Relaxed surfaces of Ti4WIr3 (I4/mmm)

Miller indices refer to the conventional cell with roughly a = 4.4 Å, c = 12.4 Å. A slab's termination, or an adsorbate's site, needn't be the most stable one. Unless it was free, the lattice is the bulk crystal's, which may come from another functional.

A (001) slab (6 Ir, 8 Ti and 2 W atoms), relaxed in RPBE:
16
Lattice="4.4632 0 0 0 4.4632 0 0 0 27.2209" pbc="T T F"
Ir 0 0 7.642
Ti 2.232 0 8.898
Ti 0 2.232 8.898
Ir 2.232 2.232 10.429
W 0 0 10.529
Ti 2.232 0 12.036
Ti 0 2.232 12.036
Ir 2.232 2.232 13.57
Ir 0 0 13.65
Ti 2.232 0 15.185
Ti 0 2.232 15.185
W 2.232 2.232 16.691
Ir 0 0 16.792
Ti 2.232 0 18.323
Ti 0 2.232 18.323
Ir 2.232 2.232 19.579

A (001) slab with F added as an adsorbate (1 F, 12 Ir, 16 Ti and 4 W atoms), relaxed in RPBE with the first 18 atoms held:
33
Lattice="4.4632 4.4632 0 -4.4632 4.4632 0 0 0 27.2209" pbc="T T F"
Ir 0 0 6.392
Ir 0 4.463 6.392
Ti 0 2.232 7.648
Ti -2.232 4.463 7.648
Ti 2.232 4.463 7.648
Ti 0 6.695 7.648
Ir -2.232 2.232 9.179
Ir 2.232 2.232 9.179
W 0 0 9.279
W 0 4.463 9.279
Ti 0 2.232 10.786
Ti -2.232 4.463 10.786
Ti 2.232 4.463 10.786
Ti 0 6.695 10.786
Ir -2.232 2.232 12.32
Ir 2.232 2.232 12.32
Ir 0 0 12.4
Ir 0 4.463 12.4
Ti -0.006 2.232 13.921
Ti -2.232 4.457 13.921
Ti 2.232 4.469 13.921
Ti 0.006 6.695 13.921
W -2.232 2.231 15.433
W 2.232 2.232 15.442
Ir 0 0 15.539
Ir 0 4.463 15.539
Ti 0.029 2.231 17.059
Ti 2.232 4.434 17.058
Ti -2.232 4.492 17.059
Ti -0.029 6.694 17.059
Ir -2.232 2.231 18.313
Ir -2.232 6.693 18.403
F -2.232 6.687 20.338

A (001) slab with F added as an adsorbate (1 F, 12 Ir, 16 Ti and 4 W atoms), relaxed in RPBE with the first 18 atoms held:
33
Lattice="4.4632 4.4632 0 -4.4632 4.4632 0 0 0 27.2209" pbc="T T F"
Ir 0 0 6.392
Ir 0 4.463 6.392
Ti 0 2.232 7.648
Ti -2.232 4.463 7.648
Ti 2.232 4.463 7.648
Ti 0 6.695 7.648
Ir -2.232 2.232 9.179
Ir 2.232 2.232 9.179
W 0 0 9.279
W 0 4.463 9.279
Ti 0 2.232 10.786
Ti -2.232 4.463 10.786
Ti 2.232 4.463 10.786
Ti 0 6.695 10.786
Ir -2.232 2.232 12.32
Ir 2.232 2.232 12.32
Ir 0 0 12.4
Ir 0 4.463 12.4
Ti 0 2.232 13.922
Ti -2.232 4.463 13.936
Ti 2.232 4.463 13.927
Ti 0 6.695 13.922
W -2.232 2.246 15.432
W -2.232 6.68 15.432
Ir -4.449 4.463 15.54
Ir -0.015 4.463 15.54
Ti 0 2.232 17.026
Ti 0 6.695 17.026
Ti 2.232 4.463 17.051
Ti -2.232 4.463 17.182
Ir 2.232 2.339 18.3
Ir 2.232 6.588 18.3
F -2.232 4.463 19.186

A (100) slab (12 Ir, 16 Ti and 4 W atoms), relaxed in RPBE:
32
Lattice="4.4632 0 0 0 12.4342 0 0 0 21.4348" pbc="T T F"
Ti 2.232 4.692 7.336
Ti 2.232 7.743 7.336
W 0 0 7.426
Ti 2.232 1.588 7.376
Ti 2.232 10.846 7.376
Ir 0 3.114 7.537
Ir 0 6.217 7.525
Ir 0 9.32 7.537
Ir 2.232 0 9.585
Ti 0 1.543 9.567
Ir 2.232 3.1 9.608
Ti 0 4.664 9.576
W 2.232 6.217 9.591
Ti 0 7.77 9.576
Ir 2.232 9.334 9.608
Ti 0 10.891 9.567
W 0 0 11.843
Ir 0 3.117 11.826
Ir 0 6.217 11.85
Ir 0 9.317 11.826
Ti 2.232 1.553 11.858
Ti 2.232 4.674 11.868
Ti 2.232 7.76 11.868
Ti 2.232 10.881 11.858
Ir 2.232 0 13.91
Ir 2.232 3.103 13.898
Ir 2.232 9.331 13.898
W 2.232 6.217 14.008
Ti 0 1.525 14.098
Ti 0 4.629 14.058
Ti 0 7.805 14.058
Ti 0 10.909 14.098

A (100) slab with F added as an adsorbate (1 F, 24 Ir, 32 Ti and 8 W atoms), relaxed in RPBE with the first 32 atoms held:
65
Lattice="8.9264 0 0 0 12.4342 0 0 0 21.4348" pbc="T T F"
Ti 2.232 1.588 6.126
Ti 6.695 1.588 6.126
Ti 2.232 4.692 6.086
Ti 6.695 4.692 6.086
Ti 2.232 7.743 6.086
Ti 6.695 7.743 6.086
Ti 2.232 10.846 6.126
Ti 6.695 10.846 6.126
W 0 0 6.176
W 4.463 0 6.176
Ir 0 3.114 6.287
Ir 4.463 3.114 6.287
Ir 0 6.217 6.275
Ir 4.463 6.217 6.275
Ir 0 9.32 6.287
Ir 4.463 9.32 6.287
Ir 2.232 0 8.335
Ir 6.695 0 8.335
Ti 0 1.543 8.317
Ti 4.463 1.543 8.317
Ti 0 4.664 8.326
Ti 4.463 4.664 8.326
W 2.232 6.217 8.341
W 6.695 6.217 8.341
Ti 0 7.77 8.326
Ti 4.463 7.77 8.326
Ti 0 10.891 8.317
Ti 4.463 10.891 8.317
Ir 2.232 3.1 8.358
Ir 6.695 3.1 8.358
Ir 2.232 9.334 8.358
Ir 6.695 9.334 8.358
W 4.459 0 10.593
W 8.924 0 10.593
Ti 2.226 1.559 10.606
Ti 6.692 1.554 10.608
Ir 4.461 3.108 10.574
Ir 8.916 3.127 10.59
Ti 2.23 4.677 10.621
Ti 6.684 4.675 10.611
Ir 4.469 6.217 10.585
Ir 8.914 6.217 10.63
Ti 2.23 7.757 10.622
Ti 6.685 7.76 10.611
Ir 4.461 9.326 10.574
Ir 8.916 9.307 10.591
Ti 2.226 10.875 10.606
Ti 6.692 10.881 10.608
Ir 2.22 3.09 12.646
Ir 6.699 3.107 12.648
Ir 2.221 9.344 12.647
Ir 6.699 9.328 12.648
Ir 2.226 0 12.658
Ir 6.692 0 12.661
W 2.32 6.217 12.703
W 6.596 6.217 12.741
Ti 4.456 1.521 12.85
Ti 4.446 4.614 12.814
Ti 4.447 7.821 12.814
Ti 4.457 10.914 12.85
Ti 8.924 1.524 12.853
Ti 8.89 4.612 12.851
Ti 8.889 7.822 12.85
Ti 8.924 10.91 12.853
F 0.556 6.218 14.161

A (100) slab with F added as an adsorbate (1 F, 24 Ir, 32 Ti and 8 W atoms), relaxed in RPBE with the first 32 atoms held:
65
Lattice="8.9264 0 0 0 12.4342 0 0 0 21.4348" pbc="T T F"
Ti 2.232 1.588 6.126
Ti 6.695 1.588 6.126
Ti 2.232 4.692 6.086
Ti 6.695 4.692 6.086
Ti 2.232 7.743 6.086
Ti 6.695 7.743 6.086
Ti 2.232 10.846 6.126
Ti 6.695 10.846 6.126
W 0 0 6.176
W 4.463 0 6.176
Ir 0 3.114 6.287
Ir 4.463 3.114 6.287
Ir 0 6.217 6.275
Ir 4.463 6.217 6.275
Ir 0 9.32 6.287
Ir 4.463 9.32 6.287
Ir 2.232 0 8.335
Ir 6.695 0 8.335
Ti 0 1.543 8.317
Ti 4.463 1.543 8.317
Ti 0 4.664 8.326
Ti 4.463 4.664 8.326
W 2.232 6.217 8.341
W 6.695 6.217 8.341
Ti 0 7.77 8.326
Ti 4.463 7.77 8.326
Ti 0 10.891 8.317
Ti 4.463 10.891 8.317
Ir 2.232 3.1 8.358
Ir 6.695 3.1 8.358
Ir 2.232 9.334 8.358
Ir 6.695 9.334 8.358
W 0 0 10.593
W 4.463 0 10.594
Ti 2.232 1.556 10.605
Ti 6.694 1.556 10.605
Ir 0 3.122 10.581
Ir 4.463 3.109 10.577
Ti 2.235 4.679 10.617
Ti 6.691 4.679 10.617
Ir 0 6.217 10.631
Ir 4.463 6.217 10.593
Ti 2.235 7.754 10.617
Ti 6.691 7.754 10.617
Ir 0 9.312 10.581
Ir 4.463 9.325 10.577
Ti 2.232 10.878 10.605
Ti 6.694 10.878 10.605
Ir 2.223 3.099 12.646
Ir 6.703 3.099 12.646
Ir 2.223 9.335 12.645
Ir 6.703 9.335 12.645
Ir 2.231 0 12.66
Ir 6.695 0 12.66
W 2.317 6.217 12.718
W 6.609 6.217 12.718
Ti 0 4.57 12.841
Ti 4.463 4.63 12.824
Ti 4.463 7.803 12.824
Ti 0 7.864 12.841
Ti 0 1.513 12.855
Ti 4.463 1.524 12.852
Ti 0 10.921 12.855
Ti 4.463 10.91 12.851
F 0 6.216 14.158

A (100) slab with F added as an adsorbate (1 F, 24 Ir, 32 Ti and 8 W atoms), relaxed in RPBE with the first 32 atoms held:
65
Lattice="8.9264 0 0 0 12.4342 0 0 0 21.4348" pbc="T T F"
Ti 2.232 1.588 6.126
Ti 6.695 1.588 6.126
Ti 2.232 4.692 6.086
Ti 6.695 4.692 6.086
Ti 2.232 7.743 6.086
Ti 6.695 7.743 6.086
Ti 2.232 10.846 6.126
Ti 6.695 10.846 6.126
W 0 0 6.176
W 4.463 0 6.176
Ir 0 3.114 6.287
Ir 4.463 3.114 6.287
Ir 0 6.217 6.275
Ir 4.463 6.217 6.275
Ir 0 9.32 6.287
Ir 4.463 9.32 6.287
Ir 2.232 0 8.335
Ir 6.695 0 8.335
Ti 0 1.543 8.317
Ti 4.463 1.543 8.317
Ti 0 4.664 8.326
Ti 4.463 4.664 8.326
W 2.232 6.217 8.341
W 6.695 6.217 8.341
Ti 0 7.77 8.326
Ti 4.463 7.77 8.326
Ti 0 10.891 8.317
Ti 4.463 10.891 8.317
Ir 2.232 3.1 8.358
Ir 6.695 3.1 8.358
Ir 2.232 9.334 8.358
Ir 6.695 9.334 8.358
W 4.465 0 10.597
W 8.925 0 10.597
Ti 6.695 1.544 10.605
Ti 2.232 1.555 10.6
Ir 4.466 3.118 10.581
Ir 8.923 3.118 10.581
Ti 2.232 4.681 10.607
Ti 6.695 4.652 10.585
Ir 4.531 6.217 10.641
Ir 8.859 6.217 10.641
Ti 2.232 7.753 10.608
Ti 6.695 7.782 10.585
Ir 4.466 9.317 10.581
Ir 8.923 9.317 10.581
Ti 2.232 10.879 10.6
Ti 6.695 10.891 10.605
Ir 2.232 3.098 12.636
Ir 6.695 3.149 12.628
Ir 2.232 9.337 12.636
Ir 6.695 9.286 12.628
Ir 2.232 0 12.654
Ir 6.695 0 12.667
W 2.232 6.218 12.722
Ti 0.027 4.618 12.812
Ti 4.436 4.618 12.812
Ti 0.027 7.817 12.812
Ti 4.436 7.817 12.812
Ti 4.465 1.525 12.854
Ti 8.924 1.525 12.854
Ti 4.465 10.909 12.854
Ti 8.924 10.909 12.854
W 6.695 6.217 13.107
F 6.695 6.216 14.997
